Relaxed surfaces of Zr3Se (P42/n)

Miller indices refer to the conventional cell with roughly a = 11.0 Å, c = 5.5 Å. A slab's termination, or an adsorbate's site, needn't be the most stable one. Unless it was free, the lattice is the bulk crystal's, which may come from another functional.

A (110) slab with Cl added as an adsorbate (ClSe32Zr96), relaxed in RPBE with the first 64 atoms held:
129
Lattice="11.084 0 0 0 15.6063 0 0 0 29.0053" pbc="T T F"
Zr 4.305 3.636 6.493
Zr 9.847 3.636 6.493
Zr 1.237 11.44 6.493
Zr 6.779 11.44 6.493
Se 0.232 5.965 6.591
Se 5.774 5.965 6.591
Zr 2.977 6.444 6.607
Zr 8.519 6.444 6.607
Se 5.31 13.769 6.591
Se 10.852 13.769 6.591
Zr 2.565 14.247 6.607
Zr 8.107 14.247 6.607
Zr 0.157 0.916 6.95
Zr 5.699 0.916 6.95
Zr 5.385 8.719 6.95
Zr 10.927 8.719 6.95
Se 2.908 1.366 7.217
Se 8.45 1.366 7.217
Se 2.634 9.169 7.217
Se 8.176 9.169 7.217
Zr 1.569 3.812 7.894
Zr 7.111 3.812 7.894
Zr 3.973 11.615 7.894
Zr 9.515 11.615 7.894
Zr 1.489 7.004 9.113
Zr 7.031 7.004 9.113
Zr 4.053 14.807 9.113
Zr 9.595 14.807 9.113
Zr 4.428 5.373 9.19
Zr 9.97 5.373 9.19
Zr 1.114 13.176 9.19
Zr 6.656 13.176 9.19
Zr 4.335 2.426 9.487
Zr 9.877 2.426 9.487
Zr 1.207 10.23 9.487
Zr 6.749 10.23 9.487
Zr 1.467 0.827 9.603
Zr 7.009 0.827 9.603
Zr 4.075 8.63 9.603
Zr 9.617 8.63 9.603
Zr 1.607 4.051 10.854
Zr 7.149 4.051 10.854
Zr 3.935 11.854 10.854
Zr 9.477 11.854 10.854
Se 3.009 6.467 11.349
Se 8.551 6.467 11.349
Se 2.533 14.27 11.349
Se 8.075 14.27 11.349
Se 0.197 1.901 11.919
Se 5.739 1.901 11.919
Se 5.345 9.704 11.919
Se 10.887 9.704 11.919
Zr 0.215 6.906 11.952
Zr 5.757 6.906 11.952
Zr 5.327 14.709 11.952
Zr 10.869 14.709 11.952
Zr 2.944 1.282 12.341
Zr 8.486 1.282 12.341
Zr 2.598 9.085 12.341
Zr 8.14 9.085 12.341
Zr 4.24 4.149 12.451
Zr 9.782 4.149 12.451
Zr 1.302 11.953 12.451
Zr 6.844 11.953 12.451
Zr 1.303 3.655 14.053
Zr 6.846 3.656 14.053
Zr 4.24 11.457 14.054
Zr 9.779 11.46 14.053
Zr 2.596 6.518 14.161
Zr 8.14 6.522 14.161
Zr 2.945 14.323 14.166
Zr 8.484 14.325 14.162
Zr 5.329 0.9 14.553
Zr 10.872 0.9 14.555
Se 5.344 5.904 14.584
Se 10.886 5.901 14.586
Zr 0.211 8.7 14.554
Zr 5.75 8.7 14.553
Se 0.197 13.709 14.586
Se 5.737 13.707 14.589
Se 2.535 1.336 15.158
Se 8.075 1.337 15.158
Se 3.003 9.137 15.154
Se 8.55 9.142 15.154
Zr 1.608 11.557 15.645
Zr 3.934 3.756 15.652
Zr 9.474 3.755 15.653
Zr 7.14 11.556 15.657
Zr 4.062 6.979 16.898
Zr 9.622 6.986 16.903
Zr 1.475 14.774 16.903
Zr 7.005 14.785 16.906
Zr 1.209 5.386 17.021
Zr 6.754 5.388 17.016
Zr 4.35 13.167 17.034
Zr 9.879 13.186 17.019
Zr 1.12 2.434 17.315
Zr 6.655 2.435 17.317
Zr 4.405 10.229 17.311
Zr 9.977 10.231 17.318
Zr 4.059 0.793 17.389
Zr 9.597 0.8 17.393
Zr 1.484 8.608 17.399
Zr 7.028 8.608 17.39
Zr 3.961 3.993 18.618
Zr 9.516 4.003 18.615
Zr 1.562 11.784 18.576
Zr 7.083 11.832 18.608
Se 8.181 6.449 19.294
Se 2.632 6.46 19.296
Se 2.921 14.217 19.288
Se 8.448 14.255 19.288
Zr 5.383 6.895 19.543
Zr 0.161 14.683 19.547
Zr 10.938 6.909 19.558
Zr 5.7 14.701 19.579
Se 5.797 9.652 19.805
Zr 2.57 1.346 19.894
Zr 8.111 1.371 19.898
Se 5.307 1.843 19.916
Se 10.858 1.843 19.908
Zr 8.54 9.174 19.893
Se 0.243 9.67 19.919
Zr 1.236 4.183 20.012
Zr 6.777 4.175 20.01
Zr 9.838 11.979 20.015
Zr 2.989 9.125 20.065
Zr 4.234 11.944 20.131
Cl 3.423 10.59 22.243
